Relaxed structures: LaZnAl2Si

In LaZnAl2Si, every Si atom was replaced by Ga, Ge or Sn. Each began in the structure of LaZnAl2Si, and the atoms and the lattice relaxed within its symmetry.

LaZnAl2Si (I4mm), relaxed in PBEsol (GPAW):
{"group": "I4mm", "cell": {"a": 4.203, "c": 10.763}, "sites": [["Al", "4b", 0, 0.5, 0.2546], ["La", "2a", 0, 0, 0.0025], ["Si", "2a", 0, 0, 0.3979], ["Zn", "2a", 0, 0, 0.6228]]}

LaZnAl2Si (I4mm), relaxed in r2SCAN-L (VASP):
{"group": "I4mm", "cell": {"a": 4.242, "c": 10.697}, "sites": [["Al", "4b", 0, 0.5, 0.2551], ["La", "2a", 0, 0, 0.0021], ["Si", "2a", 0, 0, 0.3954], ["Zn", "2a", 0, 0, 0.6247]]}

LaZnAl2Si (I4mm), relaxed in vdW-DF-C09 (SIESTA):
{"group": "I4mm", "cell": {"a": 4.21, "c": 10.839}, "sites": [["Al", "4b", 0, 0.5, 0.2546], ["La", "2a", 0, 0, 0.0032], ["Si", "2a", 0, 0, 0.3975], ["Zn", "2a", 0, 0, 0.6225]]}

LaZnAl2Ga (I4mm), relaxed in PBEsol (GPAW):
{"group": "I4mm", "cell": {"a": 4.251, "c": 10.847}, "sites": [["Al", "4b", 0, 0.5, 0.2534], ["Ga", "2a", 0, 0, 0.3983], ["La", "2a", 0, 0, 0.0039], ["Zn", "2a", 0, 0, 0.6234]]}

LaZnAl2Ga (I4mm), relaxed in r2SCAN-L (VASP):
{"group": "I4mm", "cell": {"a": 4.269, "c": 10.843}, "sites": [["Al", "4b", 0, 0.5, 0.2544], ["Ga", "2a", 0, 0, 0.3964], ["La", "2a", 0, 0, 0.0031], ["Zn", "2a", 0, 0, 0.6241]]}

LaZnAl2Ga (I4mm), relaxed in vdW-DF-C09 (SIESTA):
{"group": "I4mm", "cell": {"a": 4.246, "c": 10.927}, "sites": [["Al", "4b", 0, 0.5, 0.2539], ["Ga", "2a", 0, 0, 0.3976], ["La", "2a", 0, 0, 0.0048], ["Zn", "2a", 0, 0, 0.6222]]}

LaZnAl2Ge (I4mm), relaxed in PBEsol (GPAW):
{"group": "I4mm", "cell": {"a": 4.22, "c": 10.978}, "sites": [["Al", "4b", 0, 0.5, 0.2516], ["Ge", "2a", 0, 0, 0.4002], ["La", "2a", 0, 0, 0.0035], ["Zn", "2a", 0, 0, 0.6256]]}

LaZnAl2Ge (I4mm), relaxed in vdW-DF-C09 (SIESTA):
{"group": "I4mm", "cell": {"a": 4.229, "c": 11.043}, "sites": [["Al", "4b", 0, 0.5, 0.2515], ["Ge", "2a", 0, 0, 0.3997], ["La", "2a", 0, 0, 0.0046], ["Zn", "2a", 0, 0, 0.6251]]}

LaZnAl2Sn (I4mm), relaxed in PBEsol (GPAW):
{"group": "I4mm", "cell": {"a": 4.346, "c": 11.368}, "sites": [["Al", "4b", 0, 0.5, 0.2448], ["La", "2a", 0, 0, 0.0105], ["Sn", "2a", 0, 0, 0.4012], ["Zn", "2a", 0, 0, 0.631]]}

LaZnAl2Sn (I4mm), relaxed in vdW-DF-C09 (SIESTA):
{"group": "I4mm", "cell": {"a": 4.356, "c": 11.468}, "sites": [["Al", "4b", 0, 0.5, 0.2447], ["La", "2a", 0, 0, 0.0118], ["Sn", "2a", 0, 0, 0.4009], ["Zn", "2a", 0, 0, 0.6303]]}

LaZnAl2Ga (I4mm), held on the lattice of LaZnAl2Si, relaxed in r2SCAN (VASP):
{"group": "I4mm", "cell": {"a": 4.251, "c": 10.718}, "sites": [["Al", "4b", 0, 0.5, 0.2541], ["Ga", "2a", 0, 0, 0.3962], ["La", "2a", 0, 0, 0.0041], ["Zn", "2a", 0, 0, 0.6239]]}

LaZnAl2Ga (I4mm), held on the lattice of LaZnAl2Si, relaxed in PBEsol (GPAW):
{"group": "I4mm", "cell": {"a": 4.202, "c": 10.764}, "sites": [["Al", "4b", 0, 0.5, 0.2535], ["Ga", "2a", 0, 0, 0.3985], ["La", "2a", 0, 0, 0.0039], ["Zn", "2a", 0, 0, 0.6231]]}

LaZnAl2Ga (I4mm), held on the lattice of LaZnAl2Si, relaxed in vdW-DF-C09 (SIESTA):
{"group": "I4mm", "cell": {"a": 4.211, "c": 10.838}, "sites": [["Al", "4b", 0, 0.5, 0.254], ["Ga", "2a", 0, 0, 0.3976], ["La", "2a", 0, 0, 0.0047], ["Zn", "2a", 0, 0, 0.6221]]}
